Relaxed structures: amorphous Sn0.8Si0.2O2 on 4H-SiC

The learned potential PET-MAD made the insulator by melting and quenching. DFT then relaxed each cell, the stacks only partly.

A periodic stack with two interfaces, and hydrogen caps where the channel is cut (C120H24O82Si127Sn28), relaxed in r2SCAN:
381
Lattice="9.2284 5.328 0 -9.2284 5.328 0 0 0 47.9133" pbc="T T T"
Si -0.035 0.033 0.016
Si -1.525 2.664 0.008
Si 1.508 2.671 0.011
Si -3.069 5.335 0.015
Si 3.063 5.32 0.025
Si -1.526 8.004 0.053
Si -6.171 5.319 0.309
C -3.08 1.783 0.606
C 3.086 1.788 0.575
C -4.625 4.413 0.59
C -1.544 4.441 0.589
C 1.51 4.446 0.574
C 4.607 4.398 0.61
C 7.66 4.473 0.601
C 3.044 7.107 0.638
C 1.511 9.765 0.598
C 0 1.783 0.695
C -3.063 7.09 0.669
C -0.004 7.111 0.67
Si -0.006 1.78 2.538
Si 3.079 1.785 2.533
Si -4.612 4.427 2.538
Si -1.533 4.444 2.491
Si 1.526 4.446 2.487
Si 4.62 4.428 2.496
Si 7.678 4.453 2.499
Si -3.068 7.105 2.525
Si 0.003 7.097 2.514
Si 3.066 7.101 2.505
Si 6.153 7.1 2.496
Si 1.529 9.761 2.538
C -1.538 0.888 3.142
C 1.538 0.888 3.142
C -6.152 3.552 3.142
C -3.076 3.552 3.142
C 0 3.552 3.142
C 3.076 3.552 3.142
C 6.152 3.552 3.142
C -4.614 6.216 3.142
C -1.538 6.216 3.142
C 1.538 6.216 3.142
C 4.614 6.216 3.142
C 0 8.88 3.142
Si -1.538 0.888 5.036
Si 1.538 0.888 5.036
Si -6.152 3.552 5.036
Si -3.076 3.552 5.036
Si 0 3.552 5.036
Si 3.076 3.552 5.036
Si 6.152 3.552 5.036
Si -4.614 6.216 5.036
Si -1.538 6.216 5.036
Si 1.538 6.216 5.036
Si 4.614 6.216 5.036
Si 0 8.88 5.036
C -3.076 1.776 5.666
C 0 1.776 5.666
C 3.076 1.776 5.666
C -7.69 4.44 5.666
C -4.614 4.44 5.666
C -1.538 4.44 5.666
C 1.538 4.44 5.666
C 4.614 4.44 5.666
C 7.69 4.44 5.666
C -3.076 7.104 5.666
C 0 7.104 5.666
C 3.076 7.104 5.666
Si -3.076 1.776 7.554
Si 0 1.776 7.554
Si 3.076 1.776 7.554
Si -7.69 4.44 7.554
Si -4.614 4.44 7.554
Si -1.538 4.44 7.554
Si 1.538 4.44 7.554
Si 4.614 4.44 7.554
Si 7.69 4.44 7.554
Si -3.076 7.104 7.554
Si 0 7.104 7.554
Si 3.076 7.104 7.554
C 0 0 8.178
C -4.614 2.664 8.178
C -1.538 2.664 8.178
C 1.538 2.664 8.178
C 4.614 2.664 8.178
C -6.152 5.328 8.178
C -3.076 5.328 8.178
C 0 5.328 8.178
C 3.076 5.328 8.178
C 6.152 5.328 8.178
C -1.538 7.992 8.178
C 1.538 7.992 8.178
Si 0 0 10.071
Si -4.614 2.664 10.071
Si -1.538 2.664 10.071
Si 1.538 2.664 10.071
Si 4.614 2.664 10.071
Si -6.152 5.328 10.071
Si -3.076 5.328 10.071
Si 0 5.328 10.071
Si 3.076 5.328 10.071
Si 6.152 5.328 10.071
Si -1.538 7.992 10.071
Si 1.538 7.992 10.071
C -3.076 1.776 10.702
C 0 1.776 10.702
C 3.076 1.776 10.702
C -7.69 4.44 10.702
C -4.614 4.44 10.702
C -1.538 4.44 10.702
C 1.538 4.44 10.702
C 4.614 4.44 10.702
C 7.69 4.44 10.702
C -3.076 7.104 10.702
C 0 7.104 10.702
C 3.076 7.104 10.702
H -3.076 1.776 11.772
H 0 1.776 11.772
H 3.076 1.776 11.772
H -7.69 4.44 11.772
H -4.614 4.44 11.772
H -1.538 4.44 11.772
H 1.538 4.44 11.772
H 4.614 4.44 11.772
H 7.69 4.44 11.772
H -3.076 7.104 11.772
H 0 7.104 11.772
H 3.076 7.104 11.772
H -3.076 1.776 15.632
H 0 1.776 15.632
H 3.076 1.776 15.632
H -7.69 4.44 15.632
H -4.614 4.44 15.632
H -1.538 4.44 15.632
H 1.538 4.44 15.632
H 4.614 4.44 15.632
H 7.69 4.44 15.632
H -3.076 7.104 15.632
H 0 7.104 15.632
H 3.076 7.104 15.632
C -3.076 1.776 16.702
C 0 1.776 16.702
C 3.076 1.776 16.702
C -7.69 4.44 16.702
C -4.614 4.44 16.702
C -1.538 4.44 16.702
C 1.538 4.44 16.702
C 4.614 4.44 16.702
C 7.69 4.44 16.702
C -3.076 7.104 16.702
C 0 7.104 16.702
C 3.076 7.104 16.702
Si 0 0 17.333
Si -4.614 2.664 17.333
Si -1.538 2.664 17.333
Si 1.538 2.664 17.333
Si 4.614 2.664 17.333
Si -6.152 5.328 17.333
Si -3.076 5.328 17.333
Si 0 5.328 17.333
Si 3.076 5.328 17.333
Si 6.152 5.328 17.333
Si -1.538 7.992 17.333
Si 1.538 7.992 17.333
C 0 0 19.227
C -4.614 2.664 19.227
C -1.538 2.664 19.227
C 1.538 2.664 19.227
C 4.614 2.664 19.227
C -6.152 5.328 19.227
C -3.076 5.328 19.227
C 0 5.328 19.227
C 3.076 5.328 19.227
C 6.152 5.328 19.227
C -1.538 7.992 19.227
C 1.538 7.992 19.227
Si -3.076 1.776 19.85
Si 0 1.776 19.85
Si 3.076 1.776 19.85
Si -7.69 4.44 19.85
Si -4.614 4.44 19.85
Si -1.538 4.44 19.85
Si 1.538 4.44 19.85
Si 4.614 4.44 19.85
Si 7.69 4.44 19.85
Si -3.076 7.104 19.85
Si 0 7.104 19.85
Si 3.076 7.104 19.85
C -3.076 1.776 21.738
C 0 1.776 21.738
C 3.076 1.776 21.738
C -7.69 4.44 21.738
C -4.614 4.44 21.738
C -1.538 4.44 21.738
C 1.538 4.44 21.738
C 4.614 4.44 21.738
C 7.69 4.44 21.738
C -3.076 7.104 21.738
C 0 7.104 21.738
C 3.076 7.104 21.738
Si -1.538 0.888 22.369
Si 1.538 0.888 22.369
Si -6.152 3.552 22.369
Si -3.076 3.552 22.369
Si 0 3.552 22.369
Si 3.076 3.552 22.369
Si 6.152 3.552 22.369
Si -4.614 6.216 22.369
Si -1.538 6.216 22.369
Si 1.538 6.216 22.369
Si 4.614 6.216 22.369
Si 0 8.88 22.369
C -1.538 0.888 24.262
C 1.538 0.888 24.262
C -6.152 3.552 24.262
C -3.076 3.552 24.262
C 0 3.552 24.262
C 3.076 3.552 24.262
C 6.152 3.552 24.262
C -4.614 6.216 24.262
C -1.538 6.216 24.262
C 1.538 6.216 24.262
C 4.614 6.216 24.262
C 0 8.88 24.262
Si -3.077 1.778 24.902
Si 0.002 1.775 24.883
Si -4.609 4.437 24.891
Si -1.535 4.439 24.891
Si 1.537 4.445 24.91
Si 4.616 4.441 24.884
Si -6.148 7.104 24.88
Si -3.073 7.103 24.89
Si -0.001 7.1 24.899
Si 3.076 7.1 24.89
Si -1.533 9.764 24.898
Si 1.536 9.766 24.89
C -3.072 1.784 26.798
C 0.015 1.78 26.752
C -7.687 4.437 26.783
C -4.6 4.436 26.781
C -1.527 4.439 26.778
C 4.63 4.441 26.759
C 1.546 4.45 26.823
C -6.131 7.103 26.759
C -3.063 7.101 26.787
C 0 7.096 26.795
C 3.073 7.094 26.766
C -1.519 9.757 26.79
Si -6.141 5.324 27.349
Si 0.004 0.016 27.407
Si -1.519 2.662 27.372
Si 1.564 2.659 27.39
Si 4.627 2.673 27.358
Si -3.06 5.317 27.387
Si 3.109 5.322 27.403
Si 6.178 5.33 27.403
Si -1.524 7.988 27.42
Si 1.541 7.982 27.378
Si 4.596 7.985 27.429
Si -0.006 5.324 27.464
O -0.008 0.081 29.038
O 1.634 2.61 29.005
O -1.372 2.702 29.02
O 4.71 2.739 29.019
O -6.139 5.332 28.98
O 6.23 5.31 29.015
O 1.521 7.907 29.033
O 4.454 8.008 29.036
O -2.973 5.349 29.051
O -0.13 5.378 29.118
O 3.272 5.353 29.062
O -1.539 7.881 29.098
Sn 0.318 1.683 30.125
Sn 4.901 4.629 30.271
Sn -3.2 7.036 30.263
Sn 3.148 7.157 30.288
Sn -1.484 4.262 30.391
Sn 0.014 7.329 30.448
Si -6.112 5.301 30.553
O -4.727 5.936 31.149
O -7.475 5.928 31.211
O -1.577 6.187 31.211
O -6.069 3.785 31.289
O 1.584 6.571 31.327
O -0.196 3.068 31.368
O -3.029 3.538 31.414
O 4.434 6.137 31.407
O -3.473 8.615 31.392
O -0.022 8.987 31.556
Sn -4.288 4.339 32.602
Sn 1.327 9.712 32.767
O -5.981 5.155 33.462
O 0.414 0.476 33.814
O -3.482 5.758 33.814
O -1.656 3.685 34.099
O 1.623 8.26 34.107
O -4.408 2.93 34.169
O 4.295 2.996 34.152
O 6.146 5.604 34.542
Sn -2.578 2.121 34.822
Sn -5.254 6.512 34.775
Sn 3.127 7.664 35.128
Sn -2.249 5.192 35.308
Sn 4.809 4.418 35.413
O 3.422 5.799 35.476
Sn 0.335 0.246 35.739
O -0.508 5.956 35.868
O -0.588 9.172 35.919
O -6.752 5.786 36.01
O -1.202 1.479 36.222
O -3.793 6.295 36.235
O -2.725 3.554 36.529
O 3.567 3.147 36.754
O 6.02 3.791 36.995
O 3.179 8.376 36.975
Si 0.212 5.96 37.342
O 0.78 2.673 37.377
O 1.725 5.419 37.548
Sn -1.141 2.994 37.634
Sn -1.267 8.788 37.718
Sn -6.61 4.692 37.81
O -8.553 5.285 37.759
Sn -4.19 7.515 37.855
O 0.132 7.379 38.105
Sn 2.238 3.652 38.201
O -0.784 4.933 38.19
O -5.178 5.865 38.58
O -2.4 7.228 38.672
O -1.395 2.09 39.39
O 3.755 2.984 39.396
O -1.312 9.809 39.381
Sn 0.089 0.452 39.727
O -7.198 4.855 39.843
O -2.547 4.414 40.032
Sn -1.335 5.978 39.986
O 1.34 2.15 40.115
Sn -6.048 6.471 40.374
O 0.515 5.482 40.536
Si -2.185 2.976 40.667
O -3.507 2.167 41.005
O 3.332 6.077 41.424
O -1.542 7.237 41.43
O -4.524 6.094 41.584
O -0.059 0.595 41.735
O -1.08 3.16 41.819
O 6.427 4.737 42.053
Sn 0.728 2.48 42.235
Sn 1.562 5.793 42.193
Sn 5.045 6.259 42.394
O -6.724 6.751 42.427
Sn -2.545 8.171 42.752
O 1.575 4.018 43.003
Si -5.171 6.753 42.955
O 4.724 2.885 43.114
Sn 7.92 5.583 43.277
O 0.754 6.998 43.473
O 6.505 6.814 43.709
O -1.043 9.047 43.864
O 0.088 1.617 44.104
O 4.006 6.148 44.089
O -4.894 5.954 44.34
O -2.399 6.816 44.315
Sn -0.199 7.307 45.127
Si -3.681 6.521 45.294
Si 4.454 6.206 45.606
Si 0.042 1.802 45.704
O 5.819 5.454 46.225
O -0.096 5.564 46.212
O -4.385 7.696 46.235
O -0.012 0.265 46.3
O 1.385 2.518 46.289
O -1.272 2.57 46.295
O -3.211 5.35 46.311
O 3.205 5.414 46.334
O 4.537 7.728 46.265
O 1.338 8.064 46.251
O -1.539 8.073 46.372
Si 6.1 5.337 47.849
Si -0.03 5.385 47.813
Si 1.495 7.968 47.85
Si 4.582 7.938 47.885
Si -4.544 7.953 47.855

A periodic stack with two interfaces, and hydrogen caps where the channel is cut (C120H24O82Si127Sn28), relaxed in r2SCAN:
381
Lattice="9.2284 5.328 0 -9.2284 5.328 0 0 0 46.5098" pbc="T T T"
Si 1.536 2.648 0.01
Si -1.584 2.691 0.017
Si -6.143 5.338 0.042
Si -0.017 5.339 0.027
Si 6.18 5.355 0.013
Si 4.58 7.946 0.028
Si 4.651 2.696 0.072
C -3.089 1.787 0.645
C -0.03 1.786 0.58
C -4.621 4.416 0.627
C 1.516 4.436 0.614
C 7.696 4.449 0.617
C -7.7 4.461 0.591
C -1.575 4.47 0.59
C 4.636 4.474 0.642
C -3.046 7.107 0.605
C 0.009 7.119 0.602
C 3.046 7.079 0.608
C 3.09 1.787 0.657
Si -0.006 1.775 2.498
Si 3.078 1.778 2.527
Si -7.694 4.444 2.5
Si -4.612 4.434 2.518
Si -1.548 4.446 2.508
Si 1.536 4.44 2.508
Si 4.619 4.451 2.519
Si -3.066 7.102 2.51
Si 0.004 7.107 2.508
Si 3.068 7.096 2.507
Si 6.149 7.104 2.527
Si -1.537 9.767 2.509
C -1.538 0.888 3.142
C 1.538 0.888 3.142
C -6.152 3.552 3.142
C -3.076 3.552 3.142
C 0 3.552 3.142
C 3.076 3.552 3.142
C 6.152 3.552 3.142
C -4.614 6.216 3.142
C -1.538 6.216 3.142
C 1.538 6.216 3.142
C 4.614 6.216 3.142
C 0 8.88 3.142
Si -1.538 0.888 5.036
Si 1.538 0.888 5.036
Si -6.152 3.552 5.036
Si -3.076 3.552 5.036
Si 0 3.552 5.036
Si 3.076 3.552 5.036
Si 6.152 3.552 5.036
Si -4.614 6.216 5.036
Si -1.538 6.216 5.036
Si 1.538 6.216 5.036
Si 4.614 6.216 5.036
Si 0 8.88 5.036
C -3.076 1.776 5.666
C 0 1.776 5.666
C 3.076 1.776 5.666
C -7.69 4.44 5.666
C -4.614 4.44 5.666
C -1.538 4.44 5.666
C 1.538 4.44 5.666
C 4.614 4.44 5.666
C 7.69 4.44 5.666
C -3.076 7.104 5.666
C 0 7.104 5.666
C 3.076 7.104 5.666
Si -3.076 1.776 7.554
Si 0 1.776 7.554
Si 3.076 1.776 7.554
Si -7.69 4.44 7.554
Si -4.614 4.44 7.554
Si -1.538 4.44 7.554
Si 1.538 4.44 7.554
Si 4.614 4.44 7.554
Si 7.69 4.44 7.554
Si -3.076 7.104 7.554
Si 0 7.104 7.554
Si 3.076 7.104 7.554
C 0 0 8.178
C -4.614 2.664 8.178
C -1.538 2.664 8.178
C 1.538 2.664 8.178
C 4.614 2.664 8.178
C -6.152 5.328 8.178
C -3.076 5.328 8.178
C 0 5.328 8.178
C 3.076 5.328 8.178
C 6.152 5.328 8.178
C -1.538 7.992 8.178
C 1.538 7.992 8.178
Si 0 0 10.071
Si -4.614 2.664 10.071
Si -1.538 2.664 10.071
Si 1.538 2.664 10.071
Si 4.614 2.664 10.071
Si -6.152 5.328 10.071
Si -3.076 5.328 10.071
Si 0 5.328 10.071
Si 3.076 5.328 10.071
Si 6.152 5.328 10.071
Si -1.538 7.992 10.071
Si 1.538 7.992 10.071
C -3.076 1.776 10.702
C 0 1.776 10.702
C 3.076 1.776 10.702
C -7.69 4.44 10.702
C -4.614 4.44 10.702
C -1.538 4.44 10.702
C 1.538 4.44 10.702
C 4.614 4.44 10.702
C 7.69 4.44 10.702
C -3.076 7.104 10.702
C 0 7.104 10.702
C 3.076 7.104 10.702
H -3.076 1.776 11.772
H 0 1.776 11.772
H 3.076 1.776 11.772
H -7.69 4.44 11.772
H -4.614 4.44 11.772
H -1.538 4.44 11.772
H 1.538 4.44 11.772
H 4.614 4.44 11.772
H 7.69 4.44 11.772
H -3.076 7.104 11.772
H 0 7.104 11.772
H 3.076 7.104 11.772
H -3.076 1.776 15.632
H 0 1.776 15.632
H 3.076 1.776 15.632
H -7.69 4.44 15.632
H -4.614 4.44 15.632
H -1.538 4.44 15.632
H 1.538 4.44 15.632
H 4.614 4.44 15.632
H 7.69 4.44 15.632
H -3.076 7.104 15.632
H 0 7.104 15.632
H 3.076 7.104 15.632
C -3.076 1.776 16.702
C 0 1.776 16.702
C 3.076 1.776 16.702
C -7.69 4.44 16.702
C -4.614 4.44 16.702
C -1.538 4.44 16.702
C 1.538 4.44 16.702
C 4.614 4.44 16.702
C 7.69 4.44 16.702
C -3.076 7.104 16.702
C 0 7.104 16.702
C 3.076 7.104 16.702
Si 0 0 17.333
Si -4.614 2.664 17.333
Si -1.538 2.664 17.333
Si 1.538 2.664 17.333
Si 4.614 2.664 17.333
Si -6.152 5.328 17.333
Si -3.076 5.328 17.333
Si 0 5.328 17.333
Si 3.076 5.328 17.333
Si 6.152 5.328 17.333
Si -1.538 7.992 17.333
Si 1.538 7.992 17.333
C 0 0 19.227
C -4.614 2.664 19.227
C -1.538 2.664 19.227
C 1.538 2.664 19.227
C 4.614 2.664 19.227
C -6.152 5.328 19.227
C -3.076 5.328 19.227
C 0 5.328 19.227
C 3.076 5.328 19.227
C 6.152 5.328 19.227
C -1.538 7.992 19.227
C 1.538 7.992 19.227
Si -3.076 1.776 19.85
Si 0 1.776 19.85
Si 3.076 1.776 19.85
Si -7.69 4.44 19.85
Si -4.614 4.44 19.85
Si -1.538 4.44 19.85
Si 1.538 4.44 19.85
Si 4.614 4.44 19.85
Si 7.69 4.44 19.85
Si -3.076 7.104 19.85
Si 0 7.104 19.85
Si 3.076 7.104 19.85
C -3.076 1.776 21.738
C 0 1.776 21.738
C 3.076 1.776 21.738
C -7.69 4.44 21.738
C -4.614 4.44 21.738
C -1.538 4.44 21.738
C 1.538 4.44 21.738
C 4.614 4.44 21.738
C 7.69 4.44 21.738
C -3.076 7.104 21.738
C 0 7.104 21.738
C 3.076 7.104 21.738
Si -1.538 0.888 22.369
Si 1.538 0.888 22.369
Si -6.152 3.552 22.369
Si -3.076 3.552 22.369
Si 0 3.552 22.369
Si 3.076 3.552 22.369
Si 6.152 3.552 22.369
Si -4.614 6.216 22.369
Si -1.538 6.216 22.369
Si 1.538 6.216 22.369
Si 4.614 6.216 22.369
Si 0 8.88 22.369
C -1.538 0.888 24.262
C 1.538 0.888 24.262
C -6.152 3.552 24.262
C -3.076 3.552 24.262
C 0 3.552 24.262
C 3.076 3.552 24.262
C 6.152 3.552 24.262
C -4.614 6.216 24.262
C -1.538 6.216 24.262
C 1.538 6.216 24.262
C 4.614 6.216 24.262
C 0 8.88 24.262
Si 0.002 1.774 24.874
Si 3.074 1.776 24.884
Si -4.615 4.43 24.914
Si 1.538 4.437 24.899
Si 4.619 4.432 24.892
Si -1.537 4.452 24.914
Si -3.079 7.099 24.895
Si 0.005 7.092 24.895
Si 3.071 7.11 24.938
Si 6.152 7.101 24.892
Si -1.534 9.763 24.889
Si 1.537 9.767 24.883
C -0.003 1.774 26.745
C -4.625 4.411 26.812
C 1.548 4.423 26.793
C 4.631 4.411 26.779
C -1.53 4.466 26.827
C -6.163 7.094 26.765
C -3.086 7.082 26.79
C 0.009 7.066 26.774
C 6.164 7.083 26.761
C -1.522 9.735 26.776
C 1.527 9.772 26.753
C 3.056 7.115 26.894
Si -0.001 0.009 27.376
Si 1.515 2.642 27.375
Si -1.528 2.677 27.351
Si -6.178 5.31 27.384
Si 3.1 5.302 27.413
Si 6.175 5.294 27.392
Si -1.533 7.943 27.362
Si -4.618 7.955 27.386
Si 1.468 8.035 27.448
Si -3.104 5.311 27.467
Si 0.039 5.309 27.478
Si 4.651 7.96 27.493
O -0.03 0.051 29.012
O -1.466 2.727 28.974
O 3.195 5.163 29.026
O 6.228 5.287 29.026
O -6.288 5.375 29.023
O -1.455 7.818 28.989
O 1.119 8.267 29.049
O -4.378 2.531 29.117
O 1.473 2.616 29.058
O -3.235 5.34 29.09
O 0.22 5.262 29.132
O -4.71 7.826 29.078
Sn -2.749 1.667 29.967
Si -0.234 8.238 30.004
Sn 3.037 3.528 30.128
Sn -4.757 5.924 30.231
Sn 0.979 0.896 30.472
Si 0.461 5.503 30.728
O 0.2 7.057 31.029
O -1.12 9.233 30.995
O 2.746 1.781 31.136
O -0.948 1.474 31.296
O 1.981 4.983 31.262
O 4.559 4.101 31.424
O -7.785 4.562 31.481
O -5.091 4.531 31.552
O -3.364 6.688 31.616
O -0.557 4.731 31.709
O 5.644 6.542 31.74
Sn -2.793 8.644 31.811
Si -6.446 3.945 32.19
Sn 3.705 5.921 32.156
O 2.803 7.642 32.163
O -2.788 3.608 32.724
Sn -2.059 5.407 32.791
Sn -2.034 1.817 33.025
O -1.53 7.35 33.205
O 6.634 4.476 33.489
O -6.474 4.377 33.777
O 3.562 5.151 33.947
O -0.465 1.471 34.184
O 5.697 6.916 34.496
O -2.025 5.058 34.865
Sn -1.756 8.382 34.857
Sn 5.105 4.96 35.125
O -3.749 8.097 35.063
Si -6.667 4.778 35.307
O -6.291 6.34 35.636
O 0.972 9.967 35.737
Sn -0.516 0.673 35.946
O 7.177 4.688 36.021
Sn -3.961 2.72 36.146
O -5.562 3.881 36.195
Si -1.819 5.716 36.303
O -1.085 7.158 36.263
O -1.969 2.339 36.476
Sn -4.861 7.291 36.526
O 3.965 3.896 36.706
O 4.589 6.282 36.723
O -3.356 5.892 36.958
O -1.009 4.806 37.449
O -0.267 1.037 37.898
O 1.838 5.865 37.948
O -3.551 3.416 38.234
Sn 3.662 5.204 38.194
Sn -1.52 2.782 38.345
O -5.152 6.893 38.51
Sn -4.104 5.222 38.881
Sn 0.245 5.481 38.949
O -1.839 8.995 39.412
O 4.914 5.97 39.533
O -0.15 3.616 39.629
Sn 8.596 5.123 39.6
O 3.175 3.942 39.677
O 1.251 9.918 39.654
O -2.532 5.75 39.875
O -1.619 1.563 39.965
O -0.055 6.925 40.137
O -5.495 5.318 40.444
Sn 3.638 2.234 40.641
Sn -1.886 7.44 40.745
Si -7.104 5.131 40.898
O 1.775 1.48 40.981
O -3.753 8.25 41.032
Sn 4.68 5.041 41.227
Sn -0.266 2.315 41.374
O -0.379 0.359 41.83
O 3.291 3.876 42.115
O -7.254 4.281 42.23
O -2.17 2.851 42.339
O 4.261 6.796 42.332
O -0.926 8.47 42.28
O 6.295 5.335 42.424
O 0.379 3.635 42.634
O -1.502 6.006 42.588
O 1.58 6.763 42.556
O -5.272 6.727 42.912
O -4.698 4.061 43.011
Sn 2.907 8.102 43.154
Sn 7.925 4.694 43.447
Sn -1.3 4.267 43.512
Sn -0.051 7.084 43.55
Sn 5.851 7.082 43.538
Si -4.803 5.455 43.831
Sn 3.158 3.224 43.928
O -0.035 0.028 44.797
O 3.093 5.07 44.846
O -3.344 5.379 44.77
O 1.525 8.018 44.822
O -1.346 8.155 44.82
O 1.585 2.566 44.895
O -1.82 2.809 44.869
O -6.01 5.299 44.928
O -0.186 5.41 44.866
O 6.394 5.516 44.868
O 4.481 7.71 44.898
O -4.478 8.052 44.973
Si -0.014 0.012 46.436
Si 3.073 5.284 46.458
Si -3.142 5.351 46.463
Si -1.513 8.024 46.482
Si 1.549 8.011 46.486
